Relaxed surfaces of TiC3Sc2 (P-3m1)

Miller indices refer to the conventional cell with roughly a = 3.2 Å, c = 7.9 Å. A slab's termination, or an adsorbate's site, needn't be the most stable one. Unless it was free, the lattice is the bulk crystal's, which may come from another functional.

A (01-11) slab (24 C, 16 Sc and 8 Ti atoms, net moment 0.5 μB), relaxed in r2SCAN:
48
Lattice="6.4118 0 0 -1.603 8.4344 0 0 0 25.3866" pbc="T T F"
Sc 1.592 5.902 7.641
Sc 4.821 5.887 7.633
C -0.007 7.179 8.11
C 3.215 7.074 8.263
Ti 6.393 0.031 8.98
Ti 3.213 0.08 8.982
C -0.001 4.814 9.221
C 1.642 1.383 9.293
C 4.772 1.396 9.259
C 1.33 4.657 9.504
C 5.082 4.652 9.504
Sc 3.208 2.962 9.619
Sc 0 2.721 9.7
Sc 3.2 6.319 10.463
Sc -0.001 6.475 10.641
C 1.624 7.891 10.929
C 4.779 7.881 10.917
Ti 4.786 0.913 11.449
Ti 1.629 0.938 11.454
C 3.201 2.401 11.809
C 0.006 2.365 11.864
Sc 1.583 3.984 12.28
Sc 4.83 3.977 12.286
C 3.206 5.568 12.625
C 0 5.608 12.761
Sc 1.623 7.192 13.106
Sc 4.788 7.199 13.101
C 4.803 0.377 13.522
C 1.608 0.341 13.577
Ti 0.023 1.829 13.938
Ti 3.18 1.804 13.933
C 1.582 3.285 14.457
C 4.839 3.295 14.469
Sc 3.207 4.701 14.746
Sc 0.006 4.857 14.923
Sc 4.809 0.02 15.686
Sc -0.002 8.214 15.768
C 1.876 6.519 15.883
C 4.536 6.524 15.882
C 0.037 1.346 16.128
C 3.167 1.359 16.094
C 3.207 6.362 16.166
Ti 1.596 2.662 16.405
Ti 4.828 2.711 16.406
C -0.01 4.102 17.123
C 3.213 3.997 17.277
Sc 1.613 5.274 17.746
Sc 4.797 5.289 17.754

A (01-11) slab (12 C, 8 Sc and 4 Ti atoms, net moment 0.3 μB), relaxed in r2SCAN with the first 10 atoms held:
24
Lattice="3.2059 0 0 -1.603 8.4344 0 0 0 24.9655" pbc="T T F"
Sc 0 6.278 10.493
C 1.603 7.936 10.895
Ti 1.603 0.914 11.382
C 0 2.326 11.87
Sc 1.603 3.985 12.272
C 0 5.588 12.693
Sc 1.603 7.192 13.114
C 1.603 0.415 13.516
Ti 0 1.828 14.004
C 1.603 3.24 14.492
Sc 1.603 5.649 7.251
C 0 6.684 8.226
C 0 5.168 8.66
Ti 1.603 8.396 8.959
C 1.603 1.292 9.139
C 1.603 4.681 9.419
Sc 0 2.887 9.526
Sc 0 4.929 14.895
C 1.603 6.549 15.566
Sc 0 8.153 15.733
C 0 1.332 16.116
Ti 1.603 2.691 16.464
C 0 4.1 17.111
Sc 1.603 5.476 17.478

A (11-23) slab (48 C, 32 Sc and 16 Ti atoms, net moment 0.5 μB), relaxed in r2SCAN with the first 38 atoms held:
96
Lattice="5.5528 0 0 0 18.607 0 0 0 25.9574" pbc="T T F"
Sc 1.851 2.929 10.905
Sc 4.627 12.233 10.905
C 4.627 6.994 11.487
C 1.851 16.297 11.487
C 2.776 0.923 11.567
C 3.702 4.156 11.646
C 0 10.227 11.567
C 0.925 13.46 11.646
Sc 0.925 8.221 12.228
Sc 3.702 17.524 12.228
Sc 4.627 2.101 12.278
Ti 0 5.161 12.253
Sc 1.851 11.404 12.278
Ti 2.776 14.464 12.253
C 0 0.095 12.939
C 1.851 6.165 12.859
C 2.776 9.398 12.939
C 4.627 15.469 12.859
C 0.925 3.328 13.019
C 3.702 12.631 13.019
Sc 1.851 1.272 13.65
Ti 2.776 4.332 13.625
Sc 3.702 7.392 13.6
Sc 4.627 10.576 13.65
Ti 0 13.636 13.625
Sc 0.925 16.696 13.6
C 4.627 5.337 14.231
C 1.851 14.64 14.231
C 0 8.57 14.311
C 2.776 17.873 14.311
C 3.702 2.499 14.391
C 0.925 11.803 14.391
Sc 4.627 0.444 15.022
Ti 0 3.504 14.997
Sc 0.925 6.564 14.972
Sc 1.851 9.747 15.022
Ti 2.776 12.807 14.997
Sc 3.702 15.867 14.972
Sc 4.053 10.033 7.499
Sc 1.313 0.923 7.653
C 3.492 17.332 8.01
Sc 1.867 4.635 8.285
Sc 4.607 14.028 8.252
C 2.198 17.667 8.258
Ti 2.985 7.511 8.419
C 2.419 2.534 8.549
C 5.168 11.876 8.483
Ti 0.009 16.862 8.464
C 4.658 8.538 8.728
C 0.961 2.684 8.809
C 3.694 5.732 8.795
C 0.811 15.047 8.832
C 3.878 11.69 8.876
C 2.787 11.068 9.314
C 0.126 1.724 9.445
Sc 3.744 0.611 9.525
Sc 4.61 3.82 9.514
Sc 0.858 9.812 9.497
Sc 1.722 13.147 9.571
Ti 5.507 6.763 9.717
Ti 2.704 15.997 9.708
C 1.845 7.846 10.021
C 3.616 14.232 10.148
C 0.906 4.995 10.225
C 4.665 17.16 10.15
Sc 3.708 9.026 10.914
Ti 2.74 5.939 10.987
Ti 5.526 15.261 11.005
Sc 0.947 18.368 10.981
C 1.878 4.54 15.741
C 4.603 13.822 15.737
C 0.878 1.623 15.783
C 5.503 17.04 15.94
C 2.682 7.777 15.958
Ti 2.779 2.789 16.196
C 3.761 10.886 16.164
Ti 0.089 12.144 16.163
Sc 3.751 5.704 16.302
Sc 4.611 8.644 16.327
Sc 0.969 15.078 16.282
Sc 1.849 18.146 16.324
C 4.676 3.703 16.979
C 1.814 12.97 17.067
C 0.043 6.8 17.282
C 2.805 16.101 17.266
C 4.542 10.695 17.415
C 3.604 0.853 17.536
Ti 5.493 2.008 17.488
C 0.406 10.345 17.486
Ti 2.348 11.193 17.642
Sc 3.536 14.168 17.632
Sc 0.841 4.788 17.69
Sc 1.572 8.092 17.747
Sc 4.431 17.343 17.734
C 2.667 1.626 18.166
C 1.765 2.518 18.457

A (10-11) slab (24 C, 16 Sc and 8 Ti atoms), relaxed in r2SCAN:
48
Lattice="6.4118 0 0 1.603 8.4344 0 0 0 25.4882" pbc="T T F"
C 2.032 0.238 7.434
C 4.741 7.998 7.609
C 4.985 2.925 8.527
Sc 6.701 1.616 8.557
Sc 3.208 1.678 8.79
Sc 4.805 5.051 8.794
Sc 1.579 4.77 8.955
Ti 6.298 7.542 9.149
Ti 3.231 7.538 9.228
C 1.638 2.834 9.8
C 4.827 2.938 9.864
C 3.177 5.721 10.047
C 6.399 5.753 10.047
C 7.966 8.378 9.964
C 4.832 8.358 10.234
Sc 3.217 3.808 11.414
Sc 6.43 3.813 11.407
Sc 1.601 1.004 11.492
Sc 4.819 0.967 11.508
Ti 1.591 6.592 11.554
Ti 4.812 6.616 11.58
C 6.409 1.937 12.73
C 3.195 7.428 12.738
C 6.416 7.429 12.736
C 3.209 1.928 12.758
C 1.614 4.871 12.75
C 4.804 4.87 12.752
Ti 3.218 5.707 13.935
Ti 6.409 5.683 13.908
Sc 1.604 2.86 13.997
Sc 4.799 2.898 13.98
Sc 3.187 0.051 14.081
Sc 6.401 0.057 14.074
C 6.389 3.941 15.254
C 4.821 6.546 15.441
C 1.632 6.578 15.441
C 3.255 3.921 15.524
C 4.79 0.927 15.624
C 1.568 1.031 15.688
Ti 1.578 4.761 16.26
Ti 4.923 4.758 16.339
Sc 3.229 7.529 16.533
Sc 6.409 2.187 16.698
Sc 6.416 7.248 16.694
Sc 2.917 2.249 16.931
C 4.633 0.939 16.961
C 6.48 4.301 17.879
C 1.174 3.627 18.055

A (10-12) slab (30 C, 20 Sc and 10 Ti atoms, net moment 4.6 μB), relaxed in r2SCAN with the first 24 atoms held:
60
Lattice="6.4118 0 0 0 9.7089 0 0 0 26.2875" pbc="T T F"
C 1.603 6.966 11.158
C 4.809 6.966 11.158
Sc 0 2.278 11.273
Sc 3.206 2.278 11.273
C 0 0.091 12.005
C 3.206 0.091 12.005
Ti 1.603 4.945 12.005
Ti 4.809 4.945 12.005
Sc 0 7.613 12.737
Sc 3.206 7.613 12.737
C 1.603 2.924 12.852
C 4.809 2.924 12.852
C 0 5.378 13.435
C 3.206 5.378 13.435
Sc 1.603 0.69 13.551
Sc 4.809 0.69 13.551
Ti 0 3.357 14.282
Ti 3.206 3.357 14.282
C 1.603 8.212 14.282
C 4.809 8.212 14.282
Sc 1.603 6.025 15.014
Sc 4.809 6.025 15.014
C 0 1.336 15.13
C 3.206 1.336 15.13
Ti 4.808 7.75 7.709
Sc 3.28 0.895 8.087
Sc 6.333 0.899 8.082
C 1.601 2.153 8.064
C 4.81 6.032 8.42
C 1.602 8.272 8.402
C 0.276 8.348 8.507
C 2.928 8.343 8.504
Sc 4.808 3.915 9.075
Sc 1.6 3.988 9.114
C 4.809 1.646 9.403
C 1.607 1.738 9.441
Ti 3.302 6.475 9.925
Ti 6.314 6.476 9.926
C 3.21 4.482 10.457
C 6.405 4.482 10.458
Sc 1.603 9.253 10.619
Sc 4.81 9.307 10.617
Sc 3.205 8.705 15.671
Sc 6.411 8.759 15.668
C 1.609 3.821 15.829
C 4.804 3.821 15.83
Ti 1.701 1.827 16.362
Ti 4.713 1.828 16.362
C 6.408 6.565 16.846
C 3.206 6.657 16.885
Sc 0.002 4.315 17.173
Sc 3.206 4.388 17.212
C 1.327 9.664 17.781
C 5.087 9.668 17.783
C 0.001 0.031 17.886
C 3.205 2.271 17.867
C 0.002 6.149 18.224
Sc 1.682 7.404 18.205
Sc 4.734 7.407 18.202
Ti 3.206 0.553 18.578
